Relaxed crystal structures

Cu2BeGeTe4 (I-4), relaxed in r2SCAN+rVV10:
{"group": "I-4", "cell": {"a": 5.898, "c": 11.605}, "sites": [["Cu", "2a", 0, 0, 0], ["Cu", "2c", 0, 0.5, 0.25], ["Be", "2b", 0, 0, 0.5], ["Ge", "2d", 0, 0.5, 0.75], ["Te", "8g", 0.2371, 0.2484, 0.3821]]}
